Relaxed structures: Sc3Ru3BP2

Films of Sc3Ru3BP2 with (10-10) faces were cut to different thicknesses. Each has the bulk's composition, and bare surfaces. Indices refer to the conventional cell of the ordered crystal (P-62m). The in-plane lattice was held at the bulk's, and all atoms relaxed.

Sc3Ru3BP2 (P-62m), relaxed in PBEsol:
{"group": "P-62m", "cell": {"a": 6.513, "c": 3.372}, "sites": [["B", "1a", 0, 0, 0], ["P", "2d", "1/3", "2/3", 0.5], ["Ru", "3g", 0, 0.2386, 0.5], ["Sc", "3f", 0, 0.6053, 0]]}

The (10-10) surface of Sc3Ru3BP2 (P-62m), 5.6 Å film, relaxed in r2SCAN:
9
Lattice="6.5653 0 0 0 3.4016 0 0 0 17.4528" pbc="T T F"
Sc 1.989 0 6.623
P 6.507 1.701 6.772
Ru 4.093 1.701 7.412
B 3.339 0 8.726
Sc 5.896 0 8.726
Ru 1.696 1.701 8.726
Ru 4.093 1.701 10.041
P 6.507 1.701 10.681
Sc 1.989 0 10.83

The (10-10) surface of Sc3Ru3BP2 (P-62m), 5.6 Å film, relaxed in PBEsol:
9
Lattice="6.5129 0 0 0 3.3723 0 0 0 17.4528" pbc="T T F"
Sc 1.993 0 6.611
P 6.452 1.686 6.78
Ru 4.061 1.686 7.416
B 3.292 0 8.726
Sc 5.843 0 8.726
Ru 1.674 1.686 8.726
Ru 4.061 1.686 10.036
P 6.452 1.686 10.673
Sc 1.993 0 10.842

The (10-10) surface of Sc3Ru3BP2 (P-62m), 11.3 Å film, relaxed in r2SCAN:
18
Lattice="6.5653 0 0 0 3.4016 0 0 0 23.0935" pbc="T T F"
Sc 1.969 0 6.588
P 6.52 1.701 6.765
Ru 4.11 1.701 7.393
B 3.32 0 8.67
Sc 5.882 0 8.698
Ru 1.708 1.701 8.713
Ru 4.049 1.701 10.068
P 6.562 1.701 10.602
Sc 1.988 0 10.934
Sc 5.271 0 12.16
P 3.279 1.701 12.491
Ru 0.766 1.701 13.025
B 0.038 0 14.424
Sc 2.6 0 14.396
Ru 4.99 1.701 14.381
Ru 0.828 1.701 15.701
P 3.237 1.701 16.328
Sc 5.252 0 16.506

The (10-10) surface of Sc3Ru3BP2 (P-62m), 11.3 Å film, relaxed in PBEsol:
18
Lattice="6.5129 0 0 0 3.3723 0 0 0 23.0935" pbc="T T F"
Sc 1.981 0 6.597
P 6.469 1.686 6.795
Ru 4.08 1.686 7.424
B 3.283 0 8.699
Sc 5.838 0 8.722
Ru 1.688 1.686 8.726
Ru 4.016 1.686 10.084
P 6.503 1.686 10.61
Sc 1.962 0 10.945
Sc 5.218 0 12.149
P 3.247 1.686 12.483
Ru 0.76 1.686 13.01
B 0.026 0 14.394
Sc 2.582 0 14.372
Ru 4.945 1.686 14.367
Ru 0.824 1.686 15.669
P 3.213 1.686 16.299
Sc 5.237 0 16.497

The (10-10) surface of Sc3Ru3BP2 (P-62m), 16.9 Å film, relaxed in r2SCAN:
27
Lattice="6.5653 0 0 0 3.4016 0 0 0 28.7342" pbc="T T F"
Sc 1.975 0 6.568
P 6.523 1.701 6.741
Ru 4.115 1.701 7.37
B 3.321 0 8.653
Sc 5.884 0 8.674
Ru 1.71 1.701 8.69
Ru 4.05 1.701 10.046
P 6.56 1.701 10.58
Sc 1.99 0 10.913
Sc 5.27 0 12.133
P 3.281 1.701 12.473
Ru 0.778 1.701 13.012
Sc 2.573 0 14.367
B 6.561 0 14.367
Ru 4.996 1.701 14.367
Ru 0.778 1.701 15.722
P 3.281 1.701 16.262
Sc 5.27 0 16.601
Sc 1.99 0 17.822
P 6.56 1.701 18.155
Ru 4.05 1.701 18.688
Ru 1.71 1.701 20.044
B 3.321 0 20.082
Sc 5.884 0 20.06
Ru 4.115 1.701 21.364
P 6.523 1.701 21.993
Sc 1.975 0 22.166

The (10-10) surface of Sc3Ru3BP2 (P-62m), 16.9 Å film, relaxed in PBEsol:
27
Lattice="6.5129 0 0 0 3.3723 0 0 0 28.7342" pbc="T T F"
Sc 1.986 0 6.6
P 6.475 1.686 6.792
Ru 4.084 1.686 7.426
B 3.285 0 8.704
Sc 5.843 0 8.718
Ru 1.692 1.686 8.729
Ru 4.02 1.686 10.085
P 6.505 1.686 10.61
Sc 1.966 0 10.948
Sc 5.219 0 12.143
P 3.25 1.686 12.487
Ru 0.77 1.686 13.022
Sc 2.561 0 14.367
B 6.506 0 14.367
Ru 4.952 1.686 14.367
Ru 0.77 1.686 15.712
P 3.25 1.686 16.247
Sc 5.219 0 16.591
Sc 1.966 0 17.786
P 6.505 1.686 18.125
Ru 4.02 1.686 18.649
B 3.285 0 20.03
Sc 5.843 0 20.016
Ru 1.692 1.686 20.005
Ru 4.084 1.686 21.308
P 6.475 1.686 21.942
Sc 1.986 0 22.135

The (10-10) surface of Sc3Ru3BP2 (P-62m), 22.6 Å film, relaxed in r2SCAN:
36
Lattice="6.5653 0 0 0 3.4016 0 0 0 34.3749" pbc="T T F"
Sc 1.977 0 6.546
P 6.525 1.701 6.719
Ru 4.116 1.701 7.349
B 3.323 0 8.63
Sc 5.886 0 8.651
Ru 1.712 1.701 8.668
Ru 4.052 1.701 10.024
P 6.562 1.701 10.557
Sc 1.991 0 10.89
Sc 5.272 0 12.111
P 3.282 1.701 12.449
Ru 0.78 1.701 12.989
Sc 2.575 0 14.344
B 6.561 0 14.348
Ru 4.996 1.701 14.344
Ru 0.777 1.701 15.7
P 3.278 1.701 16.239
Sc 5.271 0 16.579
Sc 1.988 0 17.796
P 6.561 1.701 18.136
Ru 4.06 1.701 18.675
B 3.279 0 20.027
Sc 5.857 0 20.031
Ru 1.713 1.701 20.031
Ru 4.063 1.701 21.386
P -0.001 1.701 21.926
Sc 1.989 0 22.263
Sc 5.273 0 23.485
P 3.279 1.701 23.818
Ru 0.769 1.701 24.35
B 0.041 0 25.744
Sc 2.603 0 25.724
Ru 4.994 1.701 25.707
Ru 0.834 1.701 27.026
P 3.243 1.701 27.656
Sc 5.259 0 27.829

The (10-10) surface of Sc3Ru3BP2 (P-62m), 22.6 Å film, relaxed in PBEsol:
36
Lattice="6.5129 0 0 0 3.3723 0 0 0 34.3749" pbc="T T F"
Sc 1.989 0 6.601
P 6.478 1.686 6.793
Ru 4.088 1.686 7.428
B 3.288 0 8.706
Sc 5.846 0 8.719
Ru 1.696 1.686 8.73
Ru 4.022 1.686 10.087
P 6.507 1.686 10.611
Sc 1.967 0 10.948
Sc 5.221 0 12.144
P 3.252 1.686 12.487
Ru 0.772 1.686 13.023
Sc 2.562 0 14.366
B 6.505 0 14.371
Ru 4.952 1.686 14.368
Ru 0.769 1.686 15.713
P 3.249 1.686 16.247
Sc 5.221 0 16.594
Sc 1.965 0 17.781
P 6.506 1.686 18.128
Ru 4.026 1.686 18.662
B 3.249 0 20.004
Sc 5.818 0 20.009
Ru 1.696 1.686 20.007
Ru 4.029 1.686 21.352
P 6.509 1.686 21.888
Sc 1.965 0 22.231
Sc 5.224 0 23.427
P 3.251 1.686 23.764
Ru 0.766 1.686 24.288
Ru 4.952 1.686 25.645
B 0.032 0 25.669
Sc 2.59 0 25.656
Ru 0.831 1.686 26.947
P 3.221 1.686 27.582
Sc 5.245 0 27.774
